Relaxed structures from a DFT study of these cases:
- the reaction Hf(THF)* + THF(g) → Hf(THF)2* at a top Hf atom (originally bonded to 4 O and 3 Cl) on chlorinated monoclinic HfO2(-111), with 9.2 Cl per nm²
- the reaction Hf(THF)2* + 4 Cl* → Hf vacancy + HfCl4(THF)2(g) at a top Hf atom (originally bonded to 4 O and 3 Cl) on chlorinated monoclinic HfO2(-111), with 9.2 Cl per nm²
- the reaction Hf* + 4 Cl* → Hf vacancy + HfCl4(g) at a top Hf atom (originally bonded to 4 O and 3 Cl) on chlorinated monoclinic HfO2(-111), with 9.2 Cl per nm²
- the reaction Hf* + 4 Cl* + 2 THF(g) → Hf vacancy + HfCl4(THF)2(g) at a top Hf atom (originally bonded to 4 O and 3 Cl) on chlorinated monoclinic HfO2(-111), with 9.2 Cl per nm²
- a top Hf atom (originally bonded to 4 O and 3 Cl) carrying 1 THF on chlorinated monoclinic HfO2(-111), with 9.2 Cl per nm²
- a top Hf atom (originally bonded to 4 O and 3 Cl) carrying 2 THF on chlorinated monoclinic HfO2(-111), with 9.2 Cl per nm²

They can include metastable forms and reference structures, such as a clean host or a free molecule. Learned potentials proposed many of the starting structures, and made any amorphous part.

A slab (C8Cl24H16Hf36O62), relaxed in r2SCAN+rVV10 with the first 42 atoms held:
146
Lattice="11.8704 0 0 -4.9449 11.0328 0 0 0 30" pbc="T T F"
Cl 4.511 2.11 6
Cl -1.092 5.788 6.001
Cl 5.171 9.465 6
Cl -0.351 2.509 6.469
Cl 5.913 6.187 6.468
Cl 0.31 9.863 6.469
Cl 7.944 3.608 6.684
Cl 2.34 7.286 6.684
Cl -3.265 10.963 6.684
Cl 7.888 0.628 6.99
Cl 2.283 4.305 6.99
Cl -3.322 7.982 6.99
O 10.39 0.469 8.192
Hf 9.594 2.335 8.177
O 4.785 4.146 8.191
Hf 3.989 6.012 8.177
O -0.821 7.824 8.192
Hf -1.616 9.69 8.177
Hf 3.752 2.41 8.281
Hf -1.853 6.087 8.281
Hf 4.413 9.765 8.281
O 4.139 0.48 8.472
O -1.466 4.158 8.473
O 4.799 7.835 8.473
Hf 6.124 0.074 8.667
Hf 0.519 3.752 8.666
Hf 6.784 7.429 8.666
O 1.78 2.051 8.759
O 8.045 5.729 8.76
O 2.44 9.406 8.759
Hf 0.452 0.42 8.874
Hf 6.717 4.098 8.874
Hf 1.112 7.775 8.874
O 5.896 2.092 9.122
O 0.29 5.77 9.121
O 6.556 9.447 9.121
O -0.585 2.196 9.509
O 5.681 5.873 9.509
O 0.076 9.551 9.509
O 8.383 2.891 9.671
O 2.777 6.569 9.671
O -2.828 10.246 9.671
O 3.761 2.92 10.388
O -1.82 6.6 10.397
O 4.419 10.27 10.389
O 6.615 0.193 10.731
O 1.019 3.888 10.757
O 7.297 7.559 10.752
O 0.227 0.29 10.987
O 6.496 3.938 11.007
O 0.88 7.637 10.98
Hf 5.443 2.025 11.265
Hf -0.15 5.719 11.305
Hf 6.117 9.355 11.26
O 4.186 0.412 11.469
O -1.408 4.076 11.469
O 4.867 7.761 11.453
Hf -0.286 2.32 11.622
Hf 0.355 9.654 11.594
Hf 8.532 3.455 11.689
Hf 6.007 5.976 11.669
Hf 2.937 7.176 11.697
Hf -2.693 10.843 11.671
O 9.678 1.657 11.837
O -1.57 9.054 11.819
O 4.044 5.378 11.859
Hf 8.397 0.033 11.961
Hf 2.807 3.782 11.961
Hf -2.784 7.399 11.98
O 8.116 5.476 12.234
O 1.732 1.85 12.311
O 2.364 9.189 12.263
O 7.229 1.843 12.533
O -3.971 9.293 12.515
O 1.651 5.645 12.559
O 4.491 2.833 12.875
O -1.09 6.527 12.911
O 5.111 10.119 12.875
O 6.096 6.217 13.593
O 0.425 10.057 13.634
O -0.15 2.928 13.677
O 8.753 3.555 13.779
O 3.226 7.428 13.815
O -2.355 11.026 13.786
O 2.505 3.778 14.091
O -3.242 7.352 14.136
O 3.058 10.838 14.183
O 0.201 0.122 14.448
Hf 1.483 1.747 14.409
Hf 7.7 5.355 14.361
Hf 2.012 9.032 14.381
Hf 7.542 1.947 14.619
Hf 2.329 5.827 14.628
Hf -3.502 9.379 14.566
O 6.463 3.729 14.668
O 0.834 7.382 14.671
O 9.646 1.565 14.752
Hf 5.177 10.726 14.81
Hf 4.499 3.216 14.907
O -1.535 8.979 14.902
O 5.651 1.349 15.016
Hf -1.164 7.025 14.999
Hf -1.481 3.414 15.127
Hf -0.749 10.938 15.148
O -2.21 5.282 15.23
O 3.2 1.728 15.483
Cl 6.236 8.555 15.568
O 3.977 5.087 15.709
Cl 0.492 4.988 16.136
Cl 0.08 2.029 16.645
Cl 0.92 9.863 16.654
Cl 6.938 5.792 16.847
Cl 2.928 7.418 16.8
Cl -2.826 10.446 16.848
Cl 8.497 2.934 16.871
Cl 4.178 10.569 17.025
Cl -1.492 7.269 17.426
Cl 5.058 3.154 17.489
Hf 4.585 5.64 17.638
H 2.255 2.989 17.963
H 7.306 7.895 18.062
O 2.608 4.975 18.457
O 5.29 7.685 18.527
H 6.517 10.12 18.539
H 1.012 6.309 18.55
C 2.29 3.59 18.868
H 0.141 3.735 18.911
C 6.667 8.024 18.926
H 3.556 8.718 18.947
C 1.754 5.9 19.238
C 6.557 9.45 19.397
H 3.103 3.256 19.514
C 4.412 8.348 19.504
C 0.98 3.706 19.608
H 2.386 6.698 19.618
H 6.964 7.329 19.717
Cl 5.2 5.134 19.949
H 7.409 9.728 20.017
H 4.722 10.421 20.081
H 4.113 7.594 20.235
C 5.231 9.461 20.158
H 0.836 2.867 20.288
C 1.133 5.047 20.318
H 0.185 5.468 20.65
H 1.805 4.957 21.174
H 5.389 9.235 21.214

A slab (C8Cl24H16Hf36O62), relaxed in r2SCAN+rVV10 with the first 42 atoms held:
146
Lattice="11.8704 0 0 -4.9449 11.0328 0 0 0 30" pbc="T T F"
Cl 4.511 2.11 6
Cl -1.092 5.788 6.001
Cl 5.171 9.465 6
Cl -0.351 2.509 6.469
Cl 5.913 6.187 6.468
Cl 0.31 9.863 6.469
Cl 7.944 3.608 6.684
Cl 2.34 7.286 6.684
Cl -3.265 10.963 6.684
Cl 7.888 0.628 6.99
Cl 2.283 4.305 6.99
Cl -3.322 7.982 6.99
O 10.39 0.469 8.192
Hf 9.594 2.335 8.177
O 4.785 4.146 8.191
Hf 3.989 6.012 8.177
O -0.821 7.824 8.192
Hf -1.616 9.69 8.177
Hf 3.752 2.41 8.281
Hf -1.853 6.087 8.281
Hf 4.413 9.765 8.281
O 4.139 0.48 8.472
O -1.466 4.158 8.473
O 4.799 7.835 8.473
Hf 6.124 0.074 8.667
Hf 0.519 3.752 8.666
Hf 6.784 7.429 8.666
O 1.78 2.051 8.759
O 8.045 5.729 8.76
O 2.44 9.406 8.759
Hf 0.452 0.42 8.874
Hf 6.717 4.098 8.874
Hf 1.112 7.775 8.874
O 5.896 2.092 9.122
O 0.29 5.77 9.121
O 6.556 9.447 9.121
O -0.585 2.196 9.509
O 5.681 5.873 9.509
O 0.076 9.551 9.509
O 8.383 2.891 9.671
O 2.777 6.569 9.671
O -2.828 10.246 9.671
O 3.75 2.936 10.389
O -1.82 6.594 10.401
O 4.428 10.258 10.37
O 6.606 0.185 10.725
O 7.301 7.551 10.747
O 1.018 3.893 10.765
O 0.229 0.29 10.988
O 6.49 3.95 10.996
O 0.879 7.636 10.979
Hf 6.13 9.341 11.235
Hf 5.429 2.033 11.254
Hf -0.147 5.72 11.308
O 4.864 7.761 11.449
O 4.187 0.41 11.471
O -1.404 4.071 11.478
Hf -0.288 2.316 11.628
Hf 0.356 9.645 11.615
Hf 8.527 3.458 11.681
Hf 6.002 5.979 11.673
Hf 2.931 7.182 11.712
Hf -2.693 10.845 11.674
O -1.57 9.052 11.824
Hf 8.369 0.048 11.909
O 9.675 1.646 11.85
O 4.044 5.386 11.886
Hf 2.797 3.796 11.975
Hf -2.782 7.396 11.985
O 8.121 5.461 12.24
O 1.729 1.863 12.323
O 2.369 9.172 12.275
O 7.209 1.884 12.482
O -3.973 9.286 12.507
O 1.65 5.667 12.575
O 5.113 10.098 12.84
O 4.482 2.835 12.87
O -1.082 6.527 12.916
O 6.12 6.271 13.589
O -0.189 2.873 13.694
O 0.441 10.07 13.651
O 8.77 3.499 13.781
O -2.36 11.025 13.778
O 3.243 7.452 13.892
O 3.04 10.931 14.012
O 2.513 3.807 14.111
O -3.237 7.347 14.13
O 0.191 0.116 14.426
Hf 1.471 1.729 14.421
Hf 7.699 5.351 14.358
Hf 2.051 9.076 14.44
Hf 7.543 1.927 14.576
O 6.463 3.735 14.641
Hf -3.479 9.37 14.562
Hf 2.339 5.851 14.674
O 0.856 7.42 14.717
Hf 5.175 10.654 14.716
O 9.627 1.482 14.925
Hf 4.506 3.214 14.882
O -1.525 8.965 14.884
O 5.662 1.354 15.024
Hf -1.16 7.01 14.999
Hf -1.507 3.376 15.146
Hf -0.75 10.938 15.147
O -2.242 5.258 15.22
O 3.206 1.739 15.459
O 4.058 5.11 15.708
Cl 6.37 8.664 15.759
Cl 0.383 4.93 16.01
Cl 3.657 9.74 16.46
Cl 0.102 2.026 16.695
Cl 6.972 5.836 16.818
Cl 0.683 9.833 16.769
Cl -2.811 10.475 16.82
Cl 8.422 2.881 16.904
Cl 2.483 6.858 17.126
Cl -1.529 7.208 17.421
Cl 5.012 3.061 17.507
Hf 4.629 5.549 17.64
H 2.08 3.827 17.726
C 2.166 3.847 18.809
Cl 5.013 7.636 18.789
H 0.422 5.102 18.94
H 2.516 2.873 19.156
O 3.209 4.832 19.167
H 8.738 4.383 19.305
H 7.427 6.376 19.286
C 0.929 4.331 19.526
H 7.362 2.547 19.604
O 5.913 4.989 19.585
H 0.232 3.514 19.708
H 2.478 6.644 19.876
H 5.074 3.155 20.028
C 7.14 5.64 20.027
C 8.134 4.497 20.205
C 2.731 5.666 20.283
C 7.245 3.251 20.428
C 5.833 3.818 20.43
C 1.516 4.93 20.805
H 8.802 4.692 21.043
H 3.563 5.761 20.979
H 6.912 6.146 20.97
H 0.83 5.609 21.31
H 7.465 2.729 21.36
H 5.534 4.158 21.43
H 1.808 4.142 21.504

A slab (C8Cl24H16Hf36O62), relaxed in r2SCAN+rVV10 with the first 42 atoms held:
146
Lattice="11.8704 0 0 -4.9449 11.0328 0 0 0 30" pbc="T T F"
Cl 4.511 2.11 6
Cl -1.092 5.788 6.001
Cl 5.171 9.465 6
Cl -0.351 2.509 6.469
Cl 5.913 6.187 6.468
Cl 0.31 9.863 6.469
Cl 7.944 3.608 6.684
Cl 2.34 7.286 6.684
Cl -3.265 10.963 6.684
Cl 7.888 0.628 6.99
Cl 2.283 4.305 6.99
Cl -3.322 7.982 6.99
O 10.39 0.469 8.192
Hf 9.594 2.335 8.177
O 4.785 4.146 8.191
Hf 3.989 6.012 8.177
O -0.821 7.824 8.192
Hf -1.616 9.69 8.177
Hf 3.752 2.41 8.281
Hf -1.853 6.087 8.281
Hf 4.413 9.765 8.281
O 4.139 0.48 8.472
O -1.466 4.158 8.473
O 4.799 7.835 8.473
Hf 6.124 0.074 8.667
Hf 0.519 3.752 8.666
Hf 6.784 7.429 8.666
O 1.78 2.051 8.759
O 8.045 5.729 8.76
O 2.44 9.406 8.759
Hf 0.452 0.42 8.874
Hf 6.717 4.098 8.874
Hf 1.112 7.775 8.874
O 5.896 2.092 9.122
O 0.29 5.77 9.121
O 6.556 9.447 9.121
O -0.585 2.196 9.509
O 5.681 5.873 9.509
O 0.076 9.551 9.509
O 8.383 2.891 9.671
O 2.777 6.569 9.671
O -2.828 10.246 9.671
O 3.761 2.919 10.388
O -1.82 6.6 10.396
O 4.419 10.271 10.389
O 6.615 0.192 10.731
O 1.019 3.887 10.757
O 7.297 7.559 10.752
O 0.228 0.291 10.987
O 6.496 3.937 11.007
O 0.88 7.637 10.98
Hf 5.443 2.025 11.265
Hf -0.15 5.72 11.305
Hf 6.117 9.355 11.26
O 4.186 0.412 11.47
O -1.408 4.076 11.469
O 4.868 7.762 11.454
Hf -0.285 2.32 11.623
Hf 0.355 9.654 11.594
Hf 8.533 3.454 11.688
Hf 6.006 5.975 11.668
Hf 2.937 7.175 11.696
Hf -2.693 10.843 11.671
O 9.679 1.657 11.837
O -1.569 9.054 11.819
O 4.043 5.377 11.856
Hf 8.398 0.033 11.962
Hf 2.806 3.782 11.961
Hf -2.783 7.4 11.979
O 8.116 5.477 12.233
O 1.732 1.851 12.313
O 2.365 9.189 12.263
O 7.229 1.842 12.533
O -3.971 9.293 12.515
O 1.65 5.644 12.559
O 4.492 2.834 12.875
O -1.091 6.527 12.91
O 5.111 10.12 12.876
O 6.094 6.211 13.593
O 0.427 10.057 13.634
O -0.149 2.93 13.679
O 8.753 3.555 13.778
O 3.226 7.425 13.812
O -2.356 11.026 13.786
O 2.506 3.779 14.093
O -3.243 7.352 14.136
O 3.06 10.837 14.188
Hf 1.484 1.747 14.412
Hf 7.702 5.354 14.359
Hf 2.013 9.03 14.381
O 0.2 0.123 14.451
Hf 7.543 1.947 14.619
Hf 2.329 5.827 14.63
Hf -3.503 9.379 14.566
O 6.463 3.729 14.672
O 0.834 7.382 14.666
O 9.646 1.566 14.752
Hf 5.177 10.727 14.812
Hf 4.499 3.213 14.905
O -1.535 8.979 14.899
O 5.651 1.348 15.015
Hf -1.164 7.025 15
Hf -1.48 3.415 15.129
Hf -0.748 10.937 15.147
O -2.21 5.282 15.229
O 3.203 1.726 15.481
Cl 6.228 8.55 15.553
O 3.975 5.08 15.719
Cl 0.491 5.001 16.143
Cl 0.083 2.036 16.647
Cl 0.922 9.864 16.654
Cl 6.939 5.796 16.846
Cl 2.939 7.426 16.778
Cl -2.833 10.445 16.846
Cl 8.494 2.935 16.87
Cl 4.195 10.579 17.036
Cl -1.51 7.277 17.421
Cl 5.062 3.147 17.491
Hf 4.596 5.634 17.641
H 7.283 7.948 18.035
H 1.189 3.545 18.47
O 2.602 5.032 18.506
O 5.283 7.667 18.526
H 2.871 2.973 18.584
H 6.452 10.131 18.631
H 0.771 5.943 18.815
C 2.157 3.703 18.946
C 6.66 8.022 18.917
H 3.578 8.755 18.923
C 1.75 5.929 19.301
H 2.172 6.926 19.259
C 4.387 8.314 19.5
C 6.527 9.422 19.455
H 6.988 7.3 19.669
Cl 5.276 5.116 19.934
H 7.384 9.69 20.073
H 4.02 7.538 20.173
C 5.219 9.358 20.243
H 4.705 10.318 20.271
C 2.034 3.814 20.454
C 1.717 5.307 20.691
H 1.248 3.155 20.82
H 2.972 3.542 20.936
H 0.74 5.463 21.148
H 2.473 5.756 21.334
H 5.404 9.031 21.267

A slab (C8Cl24H16Hf36O62), relaxed in r2SCAN+rVV10 with the first 42 atoms held:
146
Lattice="11.8704 0 0 -4.9449 11.0328 0 0 0 30" pbc="T T F"
Cl 4.511 2.11 6
Cl -1.092 5.788 6.001
Cl 5.171 9.465 6
Cl -0.351 2.509 6.469
Cl 5.913 6.187 6.468
Cl 0.31 9.863 6.469
Cl 7.944 3.608 6.684
Cl 2.34 7.286 6.684
Cl -3.265 10.963 6.684
Cl 7.888 0.628 6.99
Cl 2.283 4.305 6.99
Cl -3.322 7.982 6.99
O 10.39 0.469 8.192
Hf 9.594 2.335 8.177
O 4.785 4.146 8.191
Hf 3.989 6.012 8.177
O -0.821 7.824 8.192
Hf -1.616 9.69 8.177
Hf 3.752 2.41 8.281
Hf -1.853 6.087 8.281
Hf 4.413 9.765 8.281
O 4.139 0.48 8.472
O -1.466 4.158 8.473
O 4.799 7.835 8.473
Hf 6.124 0.074 8.667
Hf 0.519 3.752 8.666
Hf 6.784 7.429 8.666
O 1.78 2.051 8.759
O 8.045 5.729 8.76
O 2.44 9.406 8.759
Hf 0.452 0.42 8.874
Hf 6.717 4.098 8.874
Hf 1.112 7.775 8.874
O 5.896 2.092 9.122
O 0.29 5.77 9.121
O 6.556 9.447 9.121
O -0.585 2.196 9.509
O 5.681 5.873 9.509
O 0.076 9.551 9.509
O 8.383 2.891 9.671
O 2.777 6.569 9.671
O -2.828 10.246 9.671
O 3.75 2.936 10.388
O -1.819 6.594 10.401
O 4.428 10.259 10.371
O 6.606 0.185 10.726
O 7.301 7.551 10.746
O 1.017 3.893 10.765
O 0.229 0.291 10.989
O 6.49 3.95 10.996
O 0.879 7.637 10.979
Hf 6.13 9.342 11.236
Hf 5.429 2.033 11.253
Hf -0.146 5.72 11.309
O 4.864 7.761 11.45
O 4.187 0.41 11.472
O -1.404 4.071 11.48
Hf -0.289 2.317 11.629
Hf 0.355 9.645 11.614
Hf 8.528 3.456 11.682
Hf 6.002 5.979 11.671
Hf 2.931 7.181 11.713
Hf -2.693 10.846 11.674
O -1.57 9.052 11.824
Hf 8.369 0.048 11.911
O 9.676 1.645 11.853
O 4.044 5.386 11.885
Hf 2.796 3.798 11.974
Hf -2.782 7.396 11.985
O 8.123 5.46 12.238
O 1.727 1.864 12.325
O 2.369 9.173 12.276
O 7.208 1.883 12.484
O -3.974 9.286 12.507
O 1.649 5.668 12.576
O 5.113 10.099 12.842
O 4.48 2.835 12.866
O -1.079 6.53 12.917
O 6.122 6.272 13.586
O -0.193 2.871 13.698
O 0.44 10.069 13.65
O 8.772 3.495 13.783
O -2.363 11.022 13.776
O 3.243 7.451 13.891
O 3.041 10.933 14.014
O 2.514 3.811 14.112
O -3.237 7.347 14.129
O 0.188 0.116 14.428
Hf 1.467 1.727 14.422
Hf 7.701 5.349 14.353
Hf 2.051 9.075 14.438
Hf 7.543 1.928 14.581
O 6.463 3.735 14.641
Hf -3.478 9.369 14.561
Hf 2.344 5.852 14.68
O 0.86 7.42 14.726
Hf 5.173 10.653 14.718
O 9.622 1.48 14.947
Hf 4.505 3.215 14.877
O -1.525 8.964 14.885
O 5.662 1.354 15.023
Hf -1.158 7.009 15
Hf -0.751 10.938 15.146
Hf -1.508 3.375 15.153
O -2.241 5.258 15.219
O 3.205 1.737 15.449
O 4.069 5.111 15.705
Cl 6.375 8.673 15.77
Cl 0.38 4.931 16.013
Cl 3.653 9.716 16.453
Cl 0.111 2.032 16.7
Cl 6.971 5.844 16.796
Cl 0.682 9.837 16.771
Cl -2.807 10.479 16.819
Cl 8.417 2.896 16.922
Cl 2.493 6.831 17.141
Cl -1.529 7.207 17.425
Cl 4.966 3.043 17.493
Hf 4.648 5.527 17.641
H 2.063 3.925 17.768
C 2.181 3.87 18.848
Cl 5.021 7.622 18.783
H 0.094 4.472 18.948
H 2.513 2.866 19.111
O 3.265 4.802 19.213
H 7.586 6.342 19.202
H 6.569 2.946 19.468
O 6.055 4.961 19.536
C 0.945 4.337 19.615
H 1.138 6.501 19.611
H 8.737 4.369 20.012
C 7.145 5.813 20.041
C 6.157 3.655 20.186
C 1.364 5.661 20.269
H 0.674 3.596 20.369
C 2.859 5.507 20.426
H 5.149 3.344 20.462
H 3.425 6.434 20.457
C 8.086 4.86 20.74
H 6.701 6.532 20.732
H 0.871 5.828 21.227
C 7.109 3.857 21.344
H 3.126 4.867 21.274
H 8.706 5.373 21.476
H 7.57 2.918 21.649
H 6.598 4.293 22.207

A slab (C8Cl24H16Hf36O62), relaxed in r2SCAN+rVV10 with the first 42 atoms held:
146
Lattice="11.8704 0 0 -4.9449 11.0328 0 0 0 30" pbc="T T F"
Cl 4.511 2.11 6
Cl -1.092 5.788 6.001
Cl 5.171 9.465 6
Cl -0.351 2.509 6.469
Cl 5.913 6.187 6.468
Cl 0.31 9.863 6.469
Cl 7.944 3.608 6.684
Cl 2.34 7.286 6.684
Cl -3.265 10.963 6.684
Cl 7.888 0.628 6.99
Cl 2.283 4.305 6.99
Cl -3.322 7.982 6.99
O 10.39 0.469 8.192
Hf 9.594 2.335 8.177
O 4.785 4.146 8.191
Hf 3.989 6.012 8.177
O -0.821 7.824 8.192
Hf -1.616 9.69 8.177
Hf 3.752 2.41 8.281
Hf -1.853 6.087 8.281
Hf 4.413 9.765 8.281
O 4.139 0.48 8.472
O -1.466 4.158 8.473
O 4.799 7.835 8.473
Hf 6.124 0.074 8.667
Hf 0.519 3.752 8.666
Hf 6.784 7.429 8.666
O 1.78 2.051 8.759
O 8.045 5.729 8.76
O 2.44 9.406 8.759
Hf 0.452 0.42 8.874
Hf 6.717 4.098 8.874
Hf 1.112 7.775 8.874
O 5.896 2.092 9.122
O 0.29 5.77 9.121
O 6.556 9.447 9.121
O -0.585 2.196 9.509
O 5.681 5.873 9.509
O 0.076 9.551 9.509
O 8.383 2.891 9.671
O 2.777 6.569 9.671
O -2.828 10.246 9.671
O 3.765 2.927 10.356
O -1.874 6.586 10.426
O 4.45 10.292 10.385
O 6.618 0.194 10.729
O 0.995 3.86 10.726
O 7.291 7.548 10.758
O 0.233 0.269 10.995
O 6.493 3.985 10.965
O 0.881 7.646 10.996
Hf 5.466 2.006 11.227
Hf -0.185 5.705 11.269
Hf 6.107 9.37 11.279
O 4.844 7.763 11.385
O 4.206 0.402 11.485
O -1.415 4.09 11.523
Hf -0.275 2.287 11.608
Hf 5.982 5.974 11.573
Hf 8.501 3.502 11.735
Hf 2.917 7.197 11.713
Hf 0.391 9.65 11.652
Hf -2.674 10.804 11.691
O -1.553 9.028 11.83
Hf 8.387 0.106 11.936
O 9.673 1.703 11.871
Hf 2.785 3.77 11.913
O 4.065 5.37 11.87
Hf -2.81 7.412 12.045
O 1.782 1.814 12.282
O 2.459 9.215 12.259
O 7.942 5.515 12.4
O 7.221 1.977 12.452
O 1.584 5.576 12.467
O -3.955 9.255 12.58
O 4.496 2.852 12.791
O -1.086 6.554 12.93
O 5.156 10.173 12.888
O -0.146 2.747 13.615
O 0.493 10.046 13.651
O 3.036 7.258 13.757
O -2.305 10.967 13.807
O 8.855 3.57 13.879
Cl 5.828 6.83 13.95
O 8.02 0.088 14.011
O 2.521 3.729 14.036
O -3.187 7.321 14.233
Hf 1.534 1.674 14.405
O 0.25 0.102 14.545
Hf 1.938 5.709 14.538
Hf 2.247 9.041 14.461
O 6.454 3.854 14.589
Hf 7.616 2.001 14.689
Hf 4.542 3.157 14.734
Hf 7.811 5.387 14.669
Hf -3.431 9.374 14.698
Hf 5.102 10.671 14.837
O 5.666 1.425 14.895
O 0.114 5.066 14.973
Hf -1.06 6.896 14.979
O 0.931 7.473 15.034
O -1.462 8.915 15
Hf -1.273 3.493 15.076
Hf -0.649 10.896 15.145
O 9.683 1.582 15.27
O 3.299 1.727 15.442
O -2.248 5.244 15.564
O 3.837 9.314 15.556
Cl 3.839 5.193 16.157
Cl 6.545 9.014 16.286
Cl 0.425 2.487 16.637
Cl 1.079 10.025 16.696
Cl 7.051 5.893 16.9
Cl -2.569 10.555 16.912
Cl 7.611 2.441 17.11
Cl -1.168 7.354 17.578
H 3.045 8.04 17.685
Cl 1.338 5.265 18.261
H 9.168 5.204 18.467
H 3.043 10.671 18.555
C 3.113 7.919 18.767
H 4.911 9.099 18.775
H 3.329 6.887 19.024
H 9.751 2.667 19.178
O 1.768 8.238 19.32
C 4.033 8.934 19.399
C 3.14 10.167 19.518
C 9.163 5.301 19.553
H 0.938 10.121 19.602
H 7.648 3.783 19.691
Hf 0.173 6.811 19.671
H 8.768 6.275 19.833
H -0.059 3.597 20.043
O -1.296 5.267 20.009
C 1.814 9.58 19.95
C 9.67 3.088 20.183
C 8.535 4.111 20.231
H 3.505 10.887 20.25
H 4.36 8.593 20.384
C -0.981 3.919 20.524
Cl -1.202 8.469 20.688
H 9.542 2.27 20.892
H 1.753 9.418 21.027
H 8.264 4.346 21.263
H -0.823 4.03 21.596
Cl 1.264 6.123 21.656

A slab (C8Cl24H16Hf36O62), relaxed in r2SCAN+rVV10 with the first 42 atoms held:
146
Lattice="11.8704 0 0 -4.9449 11.0328 0 0 0 30" pbc="T T F"
Cl 4.511 2.11 6
Cl -1.092 5.788 6.001
Cl 5.171 9.465 6
Cl -0.351 2.509 6.469
Cl 5.913 6.187 6.468
Cl 0.31 9.863 6.469
Cl 7.944 3.608 6.684
Cl 2.34 7.286 6.684
Cl -3.265 10.963 6.684
Cl 7.888 0.628 6.99
Cl 2.283 4.305 6.99
Cl -3.322 7.982 6.99
O 10.39 0.469 8.192
Hf 9.594 2.335 8.177
O 4.785 4.146 8.191
Hf 3.989 6.012 8.177
O -0.821 7.824 8.192
Hf -1.616 9.69 8.177
Hf 3.752 2.41 8.281
Hf -1.853 6.087 8.281
Hf 4.413 9.765 8.281
O 4.139 0.48 8.472
O -1.466 4.158 8.473
O 4.799 7.835 8.473
Hf 6.124 0.074 8.667
Hf 0.519 3.752 8.666
Hf 6.784 7.429 8.666
O 1.78 2.051 8.759
O 8.045 5.729 8.76
O 2.44 9.406 8.759
Hf 0.452 0.42 8.874
Hf 6.717 4.098 8.874
Hf 1.112 7.775 8.874
O 5.896 2.092 9.122
O 0.29 5.77 9.121
O 6.556 9.447 9.121
O -0.585 2.196 9.509
O 5.681 5.873 9.509
O 0.076 9.551 9.509
O 8.383 2.891 9.671
O 2.777 6.569 9.671
O -2.828 10.246 9.671
O 3.77 2.924 10.359
O -1.877 6.589 10.424
O 4.448 10.289 10.38
O 6.621 0.198 10.732
O 0.995 3.857 10.726
O 7.291 7.549 10.755
O 0.232 0.272 10.995
O 6.49 3.982 10.967
O 0.879 7.647 10.994
Hf 5.468 2.004 11.227
Hf -0.187 5.707 11.259
Hf 6.115 9.368 11.27
O 4.845 7.76 11.382
O 4.204 0.401 11.47
O -1.417 4.092 11.514
Hf -0.283 2.291 11.621
Hf 5.979 5.973 11.576
Hf 8.501 3.514 11.736
Hf 2.919 7.198 11.711
Hf 0.388 9.652 11.654
Hf -2.675 10.805 11.695
O -1.551 9.028 11.837
Hf 8.39 0.099 11.933
O 9.667 1.704 11.867
Hf 2.785 3.762 11.909
O 4.065 5.362 11.873
Hf -2.818 7.414 12.044
O 1.777 1.816 12.285
O 2.451 9.212 12.257
O 7.936 5.526 12.397
O 7.223 1.982 12.468
O 1.578 5.572 12.454
O -3.957 9.258 12.572
O 4.495 2.821 12.805
O -1.081 6.555 12.927
O 5.153 10.16 12.872
O -0.151 2.766 13.632
O 0.491 10.082 13.655
O 3.035 7.25 13.752
O -2.291 10.967 13.807
O 8.861 3.587 13.864
O 8.008 0.073 14.005
O 2.53 3.735 14.025
Cl 5.813 6.832 13.958
O -3.189 7.338 14.222
Hf 1.531 1.678 14.4
O 0.262 0.102 14.526
Hf 1.919 5.702 14.508
Hf 2.248 9.043 14.462
O 6.444 3.869 14.568
Hf 7.643 2.005 14.656
Hf 4.549 3.166 14.742
Hf 7.796 5.401 14.7
Hf -3.42 9.384 14.704
Hf 5.12 10.634 14.818
O 5.71 1.464 15.022
O 0.116 5.066 15.02
Hf -1.063 6.907 14.958
O 0.928 7.476 15.015
O -1.451 8.922 15.028
Hf -1.314 3.493 15.108
O 9.724 1.537 15.161
Hf -0.634 10.902 15.166
O 3.308 1.727 15.424
O -2.243 5.286 15.537
O 3.844 9.285 15.54
Cl 3.699 5.119 16.254
Cl 6.556 9.045 16.299
Cl 0.454 2.515 16.648
Cl 1.112 10.029 16.709
Cl 7.032 5.97 16.894
Cl -2.572 10.572 16.903
Cl 8.086 2.831 16.975
H 1.751 7.456 17.524
Cl -1.03 7.239 17.607
H 4.161 7.495 17.704
H -0.854 4.525 18.231
H 1.966 6.005 18.536
C 2.169 7.073 18.456
H 3.285 9.595 18.541
C 3.622 7.462 18.649
H -1.03 2.322 19.228
C -1.165 4.478 19.276
H 4.132 6.759 19.313
C 3.513 8.841 19.296
H 1.255 3.218 19.39
H 9.672 4.808 19.363
O 1.44 7.739 19.549
H 4.424 9.132 19.82
C -0.846 3.147 19.915
Cl -0.843 9.987 19.921
O -0.325 5.45 20.006
Hf -0.729 7.646 20.086
C 2.354 8.666 20.248
C 0.629 3.311 20.281
Cl -3.003 7.192 20.462
H 1.787 9.57 20.457
H 1.614 5.24 20.716
H 10.42 2.997 20.812
C 0.661 4.723 20.821
H 0.974 2.589 21.02
H 2.641 8.182 21.183
H 0.33 4.785 21.858
Cl -0.002 7.553 22.333
